Relaxed structures from a DFT study of a free-standing 1.18 nm thick (001) film of NbAs (I41md); 8 atomic layers, unlike faces with the top one Nb-terminated, with 8.3 H atoms/nm² adsorbed in an ordered layer on the top face

They can include metastable forms, forms that only their symmetry keeps from distorting, and reference structures, such as a clean host or a free molecule. Many lattices were held, and may come from another functional.

A film (4 As, 1 H and 4 Nb atoms), relaxed in PBEsol:
9
Lattice="3.4692 0 0 0 3.4692 0 0 0 24.8" pbc="T T F"
As 3.291 1.747 7.611
Nb 1.557 0.012 8.566
As 3.291 0.012 10.522
Nb 1.557 1.747 11.476
As 1.557 0.012 13.42
Nb 3.291 1.747 14.365
As 1.557 1.747 16.32
Nb 3.291 0.012 17.215
H 1.557 0.012 18.333

A film (4 As, 1 H and 4 Nb atoms), relaxed in r2SCAN:
9
Lattice="3.4692 0 0 0 3.4692 0 0 0 24.8" pbc="T T F"
As 3.291 1.747 7.478
Nb 1.557 0.012 8.479
As 3.291 0.012 10.459
Nb 1.557 1.747 11.453
As 1.557 0.012 13.422
Nb 3.291 1.747 14.41
As 1.557 1.747 16.378
Nb 3.291 0.012 17.303
H 1.557 0.012 18.446

A film (4 As, 1 H and 4 Nb atoms, net moment 0.6 μB), relaxed in r2SCAN:
9
Lattice="3.4692 0 0 0 3.4692 0 0 0 24.8" pbc="T T F"
As 3.291 1.747 7.478
Nb 1.557 0.012 8.48
As 3.291 0.012 10.459
Nb 1.557 1.747 11.451
As 1.557 0.012 13.422
Nb 3.291 1.747 14.408
As 1.557 1.747 16.381
Nb 3.291 0.012 17.302
H 1.557 0.012 18.447

A film (4 As, 1 H and 4 Nb atoms), relaxed in PBEsol:
9
Lattice="3.4692 0 0 0 3.4692 0 0 0 24.8" pbc="T T F"
As 0.016 1.74 7.358
Nb 1.751 0.006 8.318
As 0.016 0.006 10.276
Nb 1.751 1.74 11.236
As 1.751 0.006 13.179
Nb 0.016 1.74 14.132
As 1.751 1.74 16.069
Nb 0.016 0.006 17.011
H 0.016 1.74 18.039

A film (4 As, 1 H and 4 Nb atoms), relaxed in r2SCAN:
9
Lattice="3.4692 0 0 0 3.4692 0 0 0 24.8" pbc="T T F"
As 0.016 1.74 7.235
Nb 1.751 0.006 8.237
As 0.016 0.006 10.216
Nb 1.751 1.74 11.209
As 1.751 0.006 13.177
Nb 0.016 1.74 14.162
As 1.751 1.74 16.126
Nb 0.016 0.006 17.095
H 0.016 1.74 18.16

A film (4 As, 1 H and 4 Nb atoms, net moment 0.7 μB), relaxed in r2SCAN:
9
Lattice="3.4692 0 0 0 3.4692 0 0 0 24.8" pbc="T T F"
As 0.016 1.74 7.232
Nb 1.751 0.006 8.235
As 0.016 0.006 10.216
Nb 1.751 1.74 11.209
As 1.751 0.006 13.178
Nb 0.016 1.74 14.165
As 1.751 1.74 16.132
Nb 0.016 0.006 17.09
H 0.016 1.74 18.16
